Relaxed structures: Rb4MnBr6

One point defect at a time was put into Rb4MnBr6: Br vacancy; H interstitial; O interstitial. The perfect cell has 44 atoms. Its lattice was held, and the atoms relaxed.

Rb4MnBr6 (R-3c), spin-polarized, relaxed in HSE06:
{"group": "R-3c", "cell": {"a": 13.149, "c": 16.406}, "sites": [["Br", "36f", 0.0285, 0.183, 0.4037], ["Mn", "6b", 0, 0, 0], ["Rb", "6a", 0, 0, 0.25], ["Rb", "18e", 0, 0.3757, 0.25]]}

A neutral Br vacancy in Rb4MnBr6 (R-3c), 44-atom cell, spin-polarized, relaxed in r2SCAN:
43
Lattice="-13.0064 0 0 6.5032 -11.2639 0 6.5032 -3.7546 10.876" pbc="T T T"
Mn 6.501 -11.261 0.018
Br -7.867 -5.496 1.098
Br -4.27 -4.074 1.173
Br -7.343 -1.692 1.154
Rb -4.863 -7.501 1.34
Rb -0.025 -7.539 1.332
Rb 2.431 -11.729 1.364
Rb 2.428 -3.279 1.362
Br -4.306 -10.934 1.602
Br 5.107 -9.471 1.568
Br -0.828 -2.039 1.619
Mn -6.507 -3.763 2.716
Br 0.833 -5.451 3.848
Br 1.373 -9.291 3.857
Br -2.217 -7.822 3.873
Rb 3.996 -6.986 3.959
Rb -1.654 -11.269 4.084
Rb 6.446 -11.126 4.143
Rb -2.423 -4.209 4.097
Br -5.71 -5.878 4.302
Br -8.724 -3.453 4.294
Br -5.137 -2.018 4.306
Mn 0.017 -7.525 5.428
Br 5.124 -12.995 6.569
Br 8.691 -11.536 6.569
Rb 2.396 -10.858 6.804
Rb -4.048 -7.977 6.828
Rb -6.51 -3.776 6.803
Rb 1.639 -3.741 6.803
Br -0.825 -9.573 7.024
Br 2.304 -7.246 6.972
Br -1.327 -5.752 7.013
Mn 6.501 -11.271 8.154
Br 0.827 -12.952 9.302
Br -5.107 -5.514 9.31
Br 4.305 -4.096 9.313
Rb 4.09 -14.542 9.528
Rb 10.536 -11.739 9.506
Rb 0.078 -7.483 9.507
Rb 4.914 -7.529 9.514
Br 4.284 -10.92 9.682
Br 7.85 -9.497 9.713
Br 7.367 -13.427 9.794

A neutral Br vacancy in Rb4MnBr6 (R-3c), 44-atom cell, spin-polarized, relaxed in PBEsol:
43
Lattice="-12.8265 0 0 6.4132 -11.1081 0 6.4132 -3.7027 10.7492" pbc="T T T"
Mn 6.402 -11.099 0.004
Br -7.762 -5.4 1.032
Br -7.205 -1.654 1.122
Br -4.195 -4.053 1.197
Rb -4.838 -7.406 1.343
Rb -0.068 -7.408 1.334
Rb -10.399 -3.198 1.308
Rb -3.979 -0.499 1.427
Br -4.212 -10.785 1.534
Br 5.042 -9.336 1.584
Br -0.807 -2.033 1.602
Mn -6.432 -3.711 2.682
Br 1.36 -9.165 3.79
Br -2.202 -7.698 3.838
Rb 3.873 -6.817 3.807
Br 0.814 -5.348 3.788
Rb -1.591 -11.091 4.002
Rb 6.444 -11.072 3.981
Rb -2.412 -4.186 4.07
Br -8.634 -3.366 4.221
Br -5.699 -5.863 4.289
Br -5.067 -2.022 4.287
Mn 0.044 -7.413 5.336
Br 5.057 -12.698 6.493
Br 8.495 -11.28 6.535
Rb 2.22 -10.762 6.718
Rb -6.486 -3.741 6.721
Rb 1.662 -3.713 6.692
Rb -3.843 -7.762 6.79
Br -0.834 -9.41 6.946
Br 2.384 -7.204 6.863
Br -1.221 -5.613 6.947
Mn 6.495 -11.375 8.27
Br 0.808 -12.773 9.181
Br -5.079 -5.467 9.168
Br 4.197 -4.006 9.231
Rb -2.4 -11.545 9.418
Rb 0.161 -7.364 9.385
Rb -2.433 -3.267 9.374
Br 4.238 -10.74 9.49
Br 7.654 -9.361 9.53
Rb 4.775 -7.353 9.532
Br 7.259 -13.307 9.729

A neutral Br vacancy in Rb4MnBr6 (R-3c), 44-atom cell, spin-polarized, relaxed in HSE06:
43
Lattice="-13.1487 0 0 6.5744 -11.3871 0 6.5744 -3.7957 10.9371" pbc="T T T"
Mn 6.573 -11.385 0.016
Br -7.955 -5.537 1.113
Br -4.338 -4.131 1.186
Br -7.399 -1.725 1.163
Rb -0.03 -7.615 1.343
Rb -4.941 -7.586 1.353
Rb -10.682 -3.294 1.366
Rb -4.11 -0.479 1.374
Br -4.366 -11.043 1.597
Br 5.171 -9.599 1.581
Br -0.817 -2.051 1.619
Mn -6.578 -3.806 2.734
Br 1.386 -9.369 3.879
Br -2.221 -7.916 3.902
Br 0.827 -5.525 3.876
Rb 4.032 -7.05 3.989
Rb -1.648 -11.392 4.103
Rb -2.457 -4.272 4.121
Rb 6.537 -11.259 4.164
Br -5.795 -5.931 4.325
Br -8.803 -3.481 4.309
Br -5.195 -2.064 4.331
Mn 0.017 -7.608 5.46
Br 5.186 -13.12 6.605
Br 8.783 -11.68 6.615
Rb 2.437 -10.962 6.837
Rb -6.593 -3.82 6.841
Rb 1.639 -3.785 6.843
Rb -4.081 -8.086 6.866
Br 2.305 -7.314 7.01
Br -0.811 -9.668 7.057
Br -1.34 -5.838 7.053
Mn 6.571 -11.378 8.188
Br 0.817 -13.107 9.355
Br -5.172 -5.554 9.361
Br 4.365 -4.145 9.373
Rb 4.124 -14.691 9.574
Rb 10.647 -11.88 9.571
Rb 0.077 -7.574 9.563
Rb 4.977 -7.61 9.565
Br 4.348 -11.031 9.734
Br 7.425 -13.543 9.837
Br 7.936 -9.616 9.769

A neutral H interstitial in Rb4MnBr6 (R-3c), 44-atom cell, spin-polarized, relaxed in r2SCAN:
45
Lattice="-13.0064 0 0 6.5032 -11.2639 0 6.5032 -3.7546 10.876" pbc="T T T"
Br -7.865 -5.508 1.118
Br -7.314 -1.667 1.087
Rb -0.15 -7.454 1.236
Br -4.3 -4.016 1.264
Rb -10.53 -3.294 1.291
Rb -4.062 -0.478 1.387
Br -4.266 -10.982 1.54
Rb -5.017 -7.555 1.524
Br -0.804 -2.128 1.533
Br 5.111 -9.563 1.6
Mn -6.492 -3.721 2.731
Br 1.37 -9.245 3.769
Br 0.84 -5.443 3.801
Br -2.215 -7.807 3.87
Rb 6.583 -11.345 4.021
Rb -1.559 -11.235 4.005
Rb 4.064 -7.054 3.998
Rb -2.429 -4.225 4.117
Br -8.722 -3.417 4.236
Br -5.701 -5.806 4.367
Br -5.125 -1.959 4.357
Mn 0.037 -7.516 5.391
Br 8.93 -11.651 6.459
Br 5.255 -13.016 6.579
Br 5.816 -9.29 6.557
Rb 2.509 -10.795 6.815
Rb -3.985 -7.913 6.792
Rb 1.695 -3.821 6.756
Rb -6.583 -3.728 6.802
Br 2.306 -7.227 6.935
Br -0.768 -9.58 6.981
Br -1.277 -5.75 7.03
Mn 6.833 -11.317 7.954
H 5.54 -11.125 8.873
Br -5.107 -5.526 9.245
Br 0.793 -13.001 9.316
Br 4.254 -4.12 9.316
Rb 4.066 -14.454 9.508
Rb -2.364 -11.734 9.537
Rb 0.153 -7.564 9.51
Rb 4.908 -7.555 9.465
Br 7.394 -13.283 9.644
Br 7.955 -9.554 9.634
Br 3.716 -10.696 10.065
Mn 6.507 -3.8 10.852

A neutral H interstitial in Rb4MnBr6 (R-3c), 44-atom cell, spin-polarized, relaxed in PBEsol:
45
Lattice="-12.8265 0 0 6.4132 -11.1081 0 6.4132 -3.7027 10.7492" pbc="T T T"
Br -7.755 -5.426 1.11
Br -7.209 -1.649 1.081
Rb -0.162 -7.339 1.217
Br -4.243 -3.964 1.263
Rb -10.376 -3.233 1.272
Rb -3.998 -0.489 1.384
Br -4.211 -10.835 1.513
Rb -4.957 -7.451 1.508
Br -0.794 -2.099 1.507
Br 5.041 -9.437 1.579
Mn -6.404 -3.67 2.701
Br 1.348 -9.111 3.727
Br -2.181 -7.696 3.834
Br 0.824 -5.368 3.764
Rb 3.993 -6.939 3.939
Rb 6.497 -11.195 3.974
Rb -1.523 -11.077 3.953
Rb -2.405 -4.179 4.079
Br -8.603 -3.367 4.177
Br -5.63 -5.723 4.313
Br -5.059 -1.935 4.304
Mn 0.037 -7.411 5.327
Br 8.827 -11.498 6.379
Br 5.19 -12.832 6.515
Br 5.747 -9.184 6.501
Rb 2.481 -10.636 6.739
Rb -3.92 -7.81 6.715
Rb 1.662 -3.771 6.678
Rb -6.501 -3.674 6.725
Br 2.276 -7.13 6.843
Br -0.755 -9.443 6.889
Br -1.251 -5.674 6.944
Mn 6.763 -11.165 7.847
H 5.48 -10.971 8.748
Br -5.043 -5.446 9.143
Br 0.777 -12.826 9.22
Br 4.189 -4.06 9.22
Rb 3.995 -14.23 9.4
Rb -2.337 -11.582 9.433
Rb 0.159 -7.465 9.4
Rb 4.849 -7.454 9.352
Br 7.283 -13.08 9.516
Br 7.841 -9.428 9.51
Br 3.643 -10.538 9.947
Mn 6.413 -3.749 10.727

A neutral O interstitial in Rb4MnBr6 (R-3c), 44-atom cell, spin-polarized, relaxed in r2SCAN:
45
Lattice="-13.0064 0 0 6.5032 -11.2639 0 6.5032 -3.7546 10.876" pbc="T T T"
Mn -6.439 -11.247 0.042
Br -4.315 -4.044 1.079
Br -7.863 -5.479 1.165
Br -7.286 -1.609 1.246
Rb 2.518 -11.703 1.408
Rb -4.846 -7.514 1.388
Rb 0.075 -7.488 1.393
Rb -10.521 -3.258 1.385
Br -4.246 -10.949 1.612
Br -0.788 -2.101 1.586
Br 5.202 -9.516 1.671
Mn -6.478 -3.729 2.733
Br -2.184 -7.81 3.858
Br 0.888 -5.375 3.876
Rb -2.427 -4.367 3.864
Br 1.395 -9.214 3.969
Rb 4.11 -7.033 4.135
Rb 6.553 -11.408 4.183
Rb -1.585 -11.221 4.157
Br -5.635 -5.8 4.299
Br -8.642 -3.406 4.337
Br -4.989 -1.978 4.342
Mn 0.008 -7.407 5.464
Br 4.278 -13.032 6.164
Br 8.85 -11.523 6.615
Br 5.629 -9.279 6.58
Rb -4.099 -7.935 6.797
Rb -6.409 -3.711 6.834
Rb 1.591 -3.615 6.843
Rb 2.29 -10.487 7.049
Br -1.402 -5.604 6.951
O 5.834 -12.901 7.129
Br -0.898 -9.421 7.079
Br 2.2 -7.041 7.085
Mn 6.568 -11.33 8.188
Br 0.872 -12.896 9.343
Br -5.029 -5.474 9.327
Br 4.38 -4.046 9.34
Rb 4.178 -14.429 9.446
Rb 4.927 -7.495 9.51
Rb -0.092 -7.33 9.541
Rb -2.389 -11.697 9.594
Br 7.896 -9.483 9.734
Br 4.331 -10.967 9.78
Br 7.485 -13.34 9.869

A neutral O interstitial in Rb4MnBr6 (R-3c), 44-atom cell, spin-polarized, relaxed in PBEsol:
45
Lattice="-12.8265 0 0 6.4132 -11.1081 0 6.4132 -3.7027 10.7492" pbc="T T T"
Mn -6.346 -11.095 0.047
Br -4.256 -3.986 1.079
Br -7.747 -5.402 1.159
Br -7.16 -1.591 1.272
Rb 2.503 -11.552 1.4
Rb -4.78 -7.417 1.371
Rb 0.074 -7.401 1.373
Rb -10.366 -3.204 1.375
Br -4.185 -10.804 1.588
Br 5.138 -9.383 1.646
Br -0.77 -2.068 1.567
Mn -6.38 -3.695 2.699
Br -2.148 -7.709 3.825
Br 0.884 -5.312 3.831
Rb -2.381 -4.325 3.811
Br 1.373 -9.087 3.939
Rb 6.447 -11.245 4.15
Rb -1.552 -11.065 4.127
Rb 4.053 -6.932 4.095
Br -5.549 -5.715 4.239
Br -8.498 -3.359 4.284
Br -4.873 -1.954 4.319
Mn 0.009 -7.305 5.403
Br 4.136 -12.845 6.025
Br 8.728 -11.362 6.547
Br 5.551 -9.135 6.513
Rb -4.042 -7.837 6.723
Rb 1.529 -3.554 6.743
Rb -6.314 -3.669 6.763
Br -1.389 -5.53 6.861
O 5.723 -12.669 6.999
Rb 2.267 -10.312 6.986
Br -0.887 -9.282 7
Br 2.16 -6.926 6.997
Mn 6.474 -11.198 8.072
Br 0.859 -12.725 9.244
Br -4.957 -5.403 9.232
Br 4.326 -3.991 9.247
Rb 4.095 -14.201 9.296
Rb 4.881 -7.393 9.405
Rb -0.09 -7.213 9.436
Rb -2.363 -11.551 9.485
Br 7.776 -9.373 9.605
Br 7.365 -13.166 9.727
Br 4.273 -10.811 9.665

A neutral O interstitial in Rb4MnBr6 (R-3c), 44-atom cell, spin-polarized, relaxed in HSE06:
45
Lattice="-13.1487 0 0 6.5744 -11.3871 0 6.5744 -3.7957 10.9371" pbc="T T T"
Mn -6.511 -11.371 0.034
Br -4.372 -4.106 1.104
Br -7.951 -5.516 1.178
Br -7.346 -1.645 1.248
Rb 2.552 -11.847 1.406
Rb -4.925 -7.596 1.392
Rb 0.068 -7.564 1.401
Rb -10.626 -3.273 1.394
Br -4.308 -11.053 1.607
Br -0.773 -2.105 1.596
Br 5.255 -9.635 1.659
Mn -6.543 -3.769 2.755
Br -2.192 -7.894 3.889
Br 0.872 -5.442 3.907
Rb -2.468 -4.427 3.908
Br 1.405 -9.286 3.994
Rb 6.635 -11.486 4.177
Rb -1.587 -11.342 4.174
Rb 4.14 -7.086 4.156
Br -5.718 -5.86 4.324
Br -8.715 -3.43 4.355
Br -5.045 -2.025 4.355
Mn 0.007 -7.487 5.498
Br 4.369 -13.15 6.205
Br 8.923 -11.657 6.642
Br 5.706 -9.392 6.624
Rb -4.127 -8.044 6.842
Rb -6.484 -3.75 6.87
Rb 1.578 -3.653 6.892
Br -1.411 -5.698 7.007
Rb 2.328 -10.587 7.078
Br -0.884 -9.521 7.113
Br 2.207 -7.118 7.12
O 5.885 -13.057 7.175
Mn 6.629 -11.452 8.229
Br 0.86 -13.047 9.394
Br -5.09 -5.514 9.381
Br 4.447 -4.108 9.395
Rb 4.219 -14.58 9.517
Rb -2.433 -11.842 9.64
Rb 5.006 -7.578 9.573
Rb -0.075 -7.432 9.602
Br 4.389 -11.087 9.826
Br 7.973 -9.609 9.782
Br 7.558 -13.47 9.932
